Relaxed structures from a DFT study of the reaction InMe3 → InMe2* + Me* (dissociative adsorption) on bare Ir(111)

They can include metastable forms and reference structures, such as a clean host or a free molecule. Learned potentials proposed many of the starting structures, and made any amorphous part.

A slab (C3H9InIr64), relaxed in r2SCAN+rVV10 with the first 32 atoms held:
77
Lattice="10.8437 0 0 -5.4218 9.3909 0 0 0 25" pbc="T T F"
Ir 0 1.565 6
Ir 2.711 1.565 6
Ir 5.422 1.565 6
Ir 8.133 1.565 6
Ir -1.355 3.913 6
Ir 1.355 3.913 6
Ir 4.066 3.913 6
Ir 6.777 3.913 6
Ir -2.711 6.261 6
Ir 0 6.261 6
Ir 2.711 6.261 6
Ir 5.422 6.261 6
Ir -4.066 8.608 6
Ir -1.355 8.608 6
Ir 1.355 8.608 6
Ir 4.066 8.608 6
Ir 1.355 0.783 8.213
Ir 4.066 0.783 8.213
Ir 6.777 0.783 8.213
Ir 9.488 0.783 8.213
Ir 0 3.13 8.213
Ir 2.711 3.13 8.213
Ir 5.422 3.13 8.213
Ir 8.133 3.13 8.213
Ir -1.356 5.478 8.213
Ir 1.355 5.478 8.213
Ir 4.066 5.478 8.213
Ir 6.777 5.478 8.213
Ir -2.711 7.826 8.213
Ir 0 7.826 8.213
Ir 2.711 7.826 8.213
Ir 5.422 7.826 8.213
Ir 0 0 10.388
Ir 2.712 0.005 10.395
Ir 5.417 0.003 10.391
Ir -1.355 2.352 10.391
Ir 1.358 2.355 10.39
Ir 4.063 2.364 10.41
Ir 6.77 2.352 10.388
Ir 0.006 4.7 10.395
Ir 2.718 4.692 10.421
Ir 5.406 4.69 10.41
Ir 8.128 4.697 10.391
Ir -1.356 7.043 10.383
Ir 1.354 7.036 10.395
Ir 4.061 7.037 10.391
Ir 6.773 7.04 10.394
Ir 2.707 9.388 10.391
Ir -0.002 1.562 12.566
Ir 2.702 1.55 12.564
Ir 5.434 1.55 12.56
Ir 8.137 1.562 12.565
Ir -1.364 3.908 12.567
Ir 1.35 3.889 12.582
Ir 6.795 3.91 12.561
Ir -2.708 6.261 12.569
Ir -0.023 6.275 12.588
Ir 2.729 6.278 12.585
Ir 5.431 6.276 12.564
Ir -4.064 8.607 12.57
Ir -1.355 8.606 12.568
Ir 1.356 8.617 12.568
Ir 4.069 8.613 12.565
Ir 4.088 3.9 12.718
C 4.245 3.804 14.822
In 1.424 5.421 14.941
H 5.131 3.238 15.115
H 3.371 3.296 15.238
H 4.333 4.813 15.233
H 3.347 7.286 15.615
H 0.725 2.859 15.685
H -0.641 3.966 15.93
H 1.728 7.883 16.03
C 0.433 3.836 16.068
C 2.393 7.019 16.066
H 0.702 3.936 17.12
H 2.53 6.683 17.094

A slab (C3H9InIr64), relaxed in r2SCAN+rVV10 with the first 32 atoms held:
77
Lattice="10.8437 0 0 -5.4218 9.3909 0 0 0 25" pbc="T T F"
Ir 0 1.565 6
Ir 2.711 1.565 6
Ir 5.422 1.565 6
Ir 8.133 1.565 6
Ir -1.355 3.913 6
Ir 1.355 3.913 6
Ir 4.066 3.913 6
Ir 6.777 3.913 6
Ir -2.711 6.261 6
Ir 0 6.261 6
Ir 2.711 6.261 6
Ir 5.422 6.261 6
Ir -4.066 8.608 6
Ir -1.355 8.608 6
Ir 1.355 8.608 6
Ir 4.066 8.608 6
Ir 1.355 0.783 8.213
Ir 4.066 0.783 8.213
Ir 6.777 0.783 8.213
Ir 9.488 0.783 8.213
Ir 0 3.13 8.213
Ir 2.711 3.13 8.213
Ir 5.422 3.13 8.213
Ir 8.133 3.13 8.213
Ir -1.356 5.478 8.213
Ir 1.355 5.478 8.213
Ir 4.066 5.478 8.213
Ir 6.777 5.478 8.213
Ir -2.711 7.826 8.213
Ir 0 7.826 8.213
Ir 2.711 7.826 8.213
Ir 5.422 7.826 8.213
Ir 2.71 0.003 10.389
Ir 10.839 0.002 10.393
Ir -1.355 2.351 10.387
Ir 1.354 2.355 10.389
Ir 4.062 2.356 10.39
Ir 6.775 2.35 10.389
Ir -2.71 4.699 10.386
Ir 0 4.699 10.405
Ir 2.704 4.71 10.414
Ir 5.416 4.7 10.391
Ir -1.353 7.043 10.389
Ir 1.363 7.034 10.415
Ir 4.051 7.037 10.411
Ir 6.774 7.043 10.393
Ir 0.002 9.388 10.391
Ir 2.709 9.388 10.391
Ir 0.004 1.556 12.565
Ir 2.717 1.563 12.567
Ir 5.422 1.565 12.566
Ir 8.133 1.569 12.567
Ir -1.378 3.9 12.595
Ir 1.364 3.9 12.583
Ir 4.081 3.901 12.565
Ir 6.78 3.91 12.567
Ir -2.717 6.269 12.564
Ir -0.007 6.274 12.584
Ir 5.443 6.257 12.562
Ir -4.062 8.61 12.568
Ir -1.355 8.614 12.567
Ir 1.353 8.626 12.565
Ir 4.075 8.63 12.561
Ir 2.735 6.274 12.705
C 2.894 6.37 14.81
In 0.057 4.714 14.953
H 3.77 6.949 15.106
H 2.997 5.361 15.216
H 2.009 6.861 15.224
H 2.037 2.956 15.721
H -0.538 7.299 15.704
H 0.446 2.184 15.859
H -1.97 6.266 15.873
C 1.012 3.094 16.061
C -0.897 6.335 16.059
H 0.986 3.336 17.124
H -0.681 6.209 17.12

A slab (C3H9InIr64), relaxed in r2SCAN+rVV10 with the first 32 atoms held:
77
Lattice="10.8437 0 0 -5.4218 9.3909 0 0 0 25" pbc="T T F"
Ir 0 1.565 6
Ir 2.711 1.565 6
Ir 5.422 1.565 6
Ir 8.133 1.565 6
Ir -1.355 3.913 6
Ir 1.355 3.913 6
Ir 4.066 3.913 6
Ir 6.777 3.913 6
Ir -2.711 6.261 6
Ir 0 6.261 6
Ir 2.711 6.261 6
Ir 5.422 6.261 6
Ir -4.066 8.608 6
Ir -1.355 8.608 6
Ir 1.355 8.608 6
Ir 4.066 8.608 6
Ir 1.355 0.783 8.213
Ir 4.066 0.783 8.213
Ir 6.777 0.783 8.213
Ir 9.488 0.783 8.213
Ir 0 3.13 8.213
Ir 2.711 3.13 8.213
Ir 5.422 3.13 8.213
Ir 8.133 3.13 8.213
Ir -1.356 5.478 8.213
Ir 1.355 5.478 8.213
Ir 4.066 5.478 8.213
Ir 6.777 5.478 8.213
Ir -2.711 7.826 8.213
Ir 0 7.826 8.213
Ir 2.711 7.826 8.213
Ir 5.422 7.826 8.213
Ir 0.001 0.003 10.391
Ir 2.709 0.016 10.411
Ir 5.415 0.003 10.391
Ir 8.13 0.001 10.388
Ir -1.352 2.348 10.391
Ir 1.367 2.346 10.415
Ir 4.05 2.347 10.414
Ir 6.768 2.348 10.391
Ir 0.001 4.693 10.389
Ir 2.708 4.693 10.404
Ir 5.415 4.694 10.389
Ir 8.13 4.695 10.389
Ir -1.357 7.045 10.393
Ir 1.353 7.041 10.386
Ir 4.064 7.041 10.387
Ir 6.773 7.046 10.393
Ir -0.018 1.559 12.565
Ir 5.439 1.559 12.566
Ir 8.132 1.566 12.567
Ir -1.36 3.909 12.566
Ir 1.34 3.912 12.584
Ir 4.082 3.913 12.583
Ir 6.782 3.909 12.567
Ir -2.711 6.256 12.569
Ir -0.01 6.262 12.565
Ir 2.711 6.285 12.593
Ir 5.432 6.262 12.565
Ir -4.081 8.591 12.56
Ir -1.341 8.591 12.562
Ir 1.359 8.607 12.567
Ir 4.063 8.608 12.567
Ir 2.711 1.536 12.706
C 2.702 1.341 14.811
In 2.701 4.576 14.952
H 2.702 0.289 15.102
H 1.801 1.805 15.223
H 3.599 1.806 15.228
H 5.247 3.824 15.695
H 0.133 3.86 15.669
H 0.389 5.598 15.925
H 5.044 5.578 15.869
C 0.822 4.607 16.062
C 4.582 4.608 16.055
H 1.035 4.422 17.115
H 4.37 4.479 17.117

A slab (C3H9InIr64), relaxed in r2SCAN+rVV10 with the first 32 atoms held:
77
Lattice="10.8437 0 0 -5.4218 9.3909 0 0 0 25" pbc="T T F"
Ir 0 1.565 6
Ir 2.711 1.565 6
Ir 5.422 1.565 6
Ir 8.133 1.565 6
Ir -1.355 3.913 6
Ir 1.355 3.913 6
Ir 4.066 3.913 6
Ir 6.777 3.913 6
Ir -2.711 6.261 6
Ir 0 6.261 6
Ir 2.711 6.261 6
Ir 5.422 6.261 6
Ir -4.066 8.608 6
Ir -1.355 8.608 6
Ir 1.355 8.608 6
Ir 4.066 8.608 6
Ir 1.355 0.783 8.213
Ir 4.066 0.783 8.213
Ir 6.777 0.783 8.213
Ir 9.488 0.783 8.213
Ir 0 3.13 8.213
Ir 2.711 3.13 8.213
Ir 5.422 3.13 8.213
Ir 8.133 3.13 8.213
Ir -1.356 5.478 8.213
Ir 1.355 5.478 8.213
Ir 4.066 5.478 8.213
Ir 6.777 5.478 8.213
Ir -2.711 7.826 8.213
Ir 0 7.826 8.213
Ir 2.711 7.826 8.213
Ir 5.422 7.826 8.213
Ir -0.001 0.008 10.391
Ir 2.706 0.007 10.389
Ir 5.416 0.004 10.386
Ir 8.129 0.002 10.389
Ir -1.356 2.353 10.391
Ir 1.358 2.361 10.415
Ir 4.062 2.351 10.405
Ir 6.771 2.351 10.387
Ir 0.011 4.689 10.411
Ir 2.7 4.686 10.414
Ir 5.414 4.696 10.389
Ir 8.131 4.696 10.394
Ir -1.357 7.045 10.394
Ir 1.351 7.041 10.391
Ir 4.059 7.041 10.391
Ir 6.772 7.046 10.388
Ir -0.015 1.553 12.565
Ir 2.704 1.552 12.585
Ir 5.445 1.552 12.594
Ir 8.131 1.563 12.568
Ir -1.376 3.909 12.561
Ir 4.074 3.927 12.583
Ir 6.784 3.921 12.565
Ir -2.714 6.263 12.568
Ir -0.007 6.281 12.561
Ir 2.714 6.28 12.565
Ir 5.422 6.266 12.566
Ir -4.071 8.606 12.566
Ir -1.359 8.6 12.565
Ir 1.356 8.611 12.568
Ir 4.066 8.609 12.567
Ir 1.332 3.927 12.706
C 1.171 4.023 14.811
In 3.991 2.414 14.952
H 0.258 4.544 15.105
H 1.132 3.012 15.224
H 2.022 4.574 15.221
H 2.093 0.531 15.639
H 4.618 4.995 15.698
H 6.031 3.939 15.89
H -1.698 9.323 16.004
C 3.057 0.793 16.073
C 4.958 4.027 16.062
H 2.943 1.108 17.11
H 4.726 3.908 17.121

A slab (C3H9InIr64), relaxed in r2SCAN+rVV10 with the first 32 atoms held:
77
Lattice="10.8437 0 0 -5.4218 9.3909 0 0 0 25" pbc="T T F"
Ir 0 1.565 6
Ir 2.711 1.565 6
Ir 5.422 1.565 6
Ir 8.133 1.565 6
Ir -1.355 3.913 6
Ir 1.355 3.913 6
Ir 4.066 3.913 6
Ir 6.777 3.913 6
Ir -2.711 6.261 6
Ir 0 6.261 6
Ir 2.711 6.261 6
Ir 5.422 6.261 6
Ir -4.066 8.608 6
Ir -1.355 8.608 6
Ir 1.355 8.608 6
Ir 4.066 8.608 6
Ir 1.355 0.783 8.213
Ir 4.066 0.783 8.213
Ir 6.777 0.783 8.213
Ir 9.488 0.783 8.213
Ir 0 3.13 8.213
Ir 2.711 3.13 8.213
Ir 5.422 3.13 8.213
Ir 8.133 3.13 8.213
Ir -1.356 5.478 8.213
Ir 1.355 5.478 8.213
Ir 4.066 5.478 8.213
Ir 6.777 5.478 8.213
Ir -2.711 7.826 8.213
Ir 0 7.826 8.213
Ir 2.711 7.826 8.213
Ir 5.422 7.826 8.213
Ir 0.002 0.007 10.391
Ir 2.708 0.016 10.41
Ir 5.415 0.004 10.388
Ir 8.133 0.005 10.391
Ir 1.362 2.343 10.421
Ir 4.052 2.343 10.41
Ir -1.35 2.352 10.394
Ir 6.773 2.35 10.391
Ir -2.711 4.696 10.383
Ir -0.001 4.688 10.396
Ir 2.706 4.69 10.39
Ir 5.418 4.692 10.395
Ir -4.065 7.048 10.394
Ir -1.36 7.047 10.39
Ir 1.352 7.041 10.391
Ir 4.066 7.043 10.389
Ir -0.007 1.54 12.583
Ir 5.44 1.562 12.561
Ir 8.125 1.56 12.568
Ir -1.381 3.925 12.589
Ir 1.372 3.929 12.581
Ir 4.073 3.929 12.564
Ir 6.778 3.914 12.568
Ir -2.71 6.259 12.569
Ir 0 6.27 12.568
Ir 2.712 6.264 12.566
Ir 5.424 6.258 12.569
Ir -4.076 8.592 12.564
Ir -1.344 8.594 12.562
Ir 1.359 8.606 12.565
Ir 4.062 8.603 12.565
Ir 2.732 1.553 12.715
C 2.885 1.474 14.821
In 0.079 3.111 14.942
H 3.791 0.945 15.12
H 2.026 0.939 15.234
H 2.935 2.488 15.227
H 1.967 5.004 15.642
H 10.304 0.522 15.659
H 8.916 1.588 15.944
H 0.331 5.606 15.977
C -0.848 1.486 16.06
C 0.996 4.746 16.063
H -0.565 1.577 17.109
H 1.094 4.438 17.104

A slab (C3H9InIr64), relaxed in r2SCAN+rVV10 with the first 32 atoms held:
77
Lattice="10.8437 0 0 -5.4218 9.3909 0 0 0 25" pbc="T T F"
Ir 0 1.565 6
Ir 2.711 1.565 6
Ir 5.422 1.565 6
Ir 8.133 1.565 6
Ir -1.356 3.913 6
Ir 1.356 3.913 6
Ir 4.066 3.913 6
Ir 6.777 3.913 6
Ir -2.711 6.261 6
Ir 0 6.261 6
Ir 2.711 6.261 6
Ir 5.422 6.261 6
Ir -4.066 8.608 6
Ir -1.356 8.608 6
Ir 1.356 8.608 6
Ir 4.066 8.608 6
Ir 1.356 0.783 8.214
Ir 4.066 0.783 8.214
Ir 6.777 0.783 8.214
Ir 9.488 0.783 8.214
Ir 0 3.13 8.214
Ir 2.711 3.13 8.214
Ir 5.422 3.13 8.214
Ir 8.133 3.13 8.214
Ir -1.356 5.478 8.214
Ir 1.356 5.478 8.214
Ir 4.066 5.478 8.214
Ir 6.777 5.478 8.214
Ir -2.711 7.826 8.214
Ir 0 7.826 8.214
Ir 2.711 7.826 8.214
Ir 5.422 7.826 8.214
Ir 0.004 0.005 10.389
Ir 2.71 0.014 10.412
Ir 5.415 0.003 10.391
Ir 8.128 -0.001 10.392
Ir 1.366 2.344 10.409
Ir 4.052 2.344 10.41
Ir 6.769 2.35 10.391
Ir -1.351 2.351 10.395
Ir -2.712 4.698 10.391
Ir 0.003 4.695 10.395
Ir 2.704 4.693 10.399
Ir 5.413 4.692 10.394
Ir -4.065 7.049 10.393
Ir -1.359 7.047 10.387
Ir 1.351 7.04 10.397
Ir 4.063 7.044 10.391
Ir -0.014 1.563 12.564
Ir 5.435 1.563 12.566
Ir 8.132 1.566 12.569
Ir -1.368 3.907 12.568
Ir 1.356 3.903 12.582
Ir 4.083 3.922 12.571
Ir 6.78 3.914 12.57
Ir -2.709 6.258 12.569
Ir -0.02 6.271 12.592
Ir 2.732 6.273 12.582
Ir 5.432 6.262 12.567
Ir -4.076 8.598 12.566
Ir -1.345 8.597 12.564
Ir 1.357 8.619 12.571
Ir 4.068 8.612 12.565
Ir 2.713 1.558 12.693
C 2.728 1.528 14.804
In 1.475 5.48 14.946
H 3.212 0.615 15.154
H 1.703 1.559 15.176
H 3.283 2.392 15.177
H -0.036 3.334 15.713
H 3.959 6.371 15.75
H 2.816 7.732 15.763
H -0.929 4.84 16.005
C 2.954 6.684 16.027
C 0.036 4.343 16.115
H 2.78 6.527 17.092
H 0.339 4.324 17.162
